Relaxed crystal structures

FeAuF6 (R-3), relaxed in r2SCAN+U:
{"group": "R-3", "cell": {"a": 5.131, "c": 14.136}, "sites": [["Fe", "3a", 0, 0, 0], ["Au", "3b", 0, 0, 0.5], ["F", "18f", 0.0168, 0.3728, 0.7457]]}

RbFeF4 (P4/mmm), relaxed in r2SCAN+U:
{"group": "P4/mmm", "cell": {"a": 3.888, "c": 6.426}, "sites": [["Fe", "1a", 0, 0, 0], ["Rb", "1d", 0.5, 0.5, 0.5], ["F", "2f", 0, 0.5, 0], ["F", "2g", 0, 0, 0.2942]]}

RbFeF3 (Cmmm), relaxed in r2SCAN+U:
{"group": "Cmmm", "cell": {"a": 5.768, "b": 5.953, "c": 4.228}, "sites": [["Rb", "2a", 0, 0, 0], ["Fe", "2c", 0.5, 0, 0.5], ["F", "2b", 0.5, 0, 0], ["F", "4f", 0.25, 0.25, 0.5]]}

RbFePdF6 (F-43m), relaxed in r2SCAN+U:
{"group": "F-43m", "cell": {"a": 8.221}, "sites": [["Fe", "4a", 0, 0, 0], ["Pd", "4b", 0.5, 0.5, 0.5], ["Rb", "4c", 0.25, 0.25, 0.25], ["F", "24f", 0.2359, 0, 0]]}

RbFePtF6 (F-43m), relaxed in r2SCAN+U:
{"group": "F-43m", "cell": {"a": 8.289}, "sites": [["Fe", "4a", 0, 0, 0], ["Pt", "4b", 0.5, 0.5, 0.5], ["Rb", "4c", 0.25, 0.25, 0.25], ["F", "24f", 0.2346, 0, 0]]}

FeAuF6 (Fm-3m), relaxed in r2SCAN+U:
{"group": "Fm-3m", "cell": {"a": 8.017}, "sites": [["Fe", "4a", 0, 0, 0], ["Au", "4b", 0.5, 0.5, 0.5], ["F", "24e", 0.2385, 0, 0]]}

NiFeF6 (P-1), relaxed in r2SCAN+U:
{"group": "P-1", "cell": {"a": 4.897, "b": 4.91, "c": 5.206, "alpha": 62.02, "beta": 89.86, "gamma": 61.36}, "sites": [["Ni", "1a", 0, 0, 0], ["Fe", "1f", 0.5, 0, 0.5], ["F", "2i", 0.119, 0.1215, 0.2427], ["F", "2i", 0.2402, 0.1289, 0.7568], ["F", "2i", 0.3796, 0.4891, 0.2557]]}

CoFeF6 (P-1), relaxed in r2SCAN+U:
{"group": "P-1", "cell": {"a": 5.014, "b": 5.048, "c": 5.317, "alpha": 62.36, "beta": 62.11, "gamma": 60.72}, "sites": [["Co", "1a", 0, 0, 0], ["Fe", "1h", 0.5, 0.5, 0.5], ["F", "2i", 0.1358, 0.3575, 0.7533], ["F", "2i", 0.2445, 0.8587, 0.2519], ["F", "2i", 0.3642, 0.7507, 0.7484]]}

FeMoF6 (R-3), relaxed in r2SCAN+U:
{"group": "R-3", "cell": {"a": 5.125, "c": 13.979}, "sites": [["Fe", "3a", 0, 0, 0], ["Mo", "3b", 0, 0, 0.5], ["F", "18f", 0.0108, 0.3751, 0.7474]]}

NiFeF6 (Fm-3m), relaxed in r2SCAN+U:
{"group": "Fm-3m", "cell": {"a": 7.576}, "sites": [["Fe", "4a", 0, 0, 0], ["Ni", "4b", 0.5, 0.5, 0.5], ["F", "24e", 0.2484, 0, 0]]}

FeAuF6 (I4/m), relaxed in r2SCAN+U:
{"group": "I4/m", "cell": {"a": 5.518, "c": 8.027}, "sites": [["Fe", "2a", 0, 0, 0], ["Au", "2b", 0, 0, 0.5], ["F", "4e", 0, 0, 0.2384], ["F", "8h", 0.2996, 0.1762, 0]]}
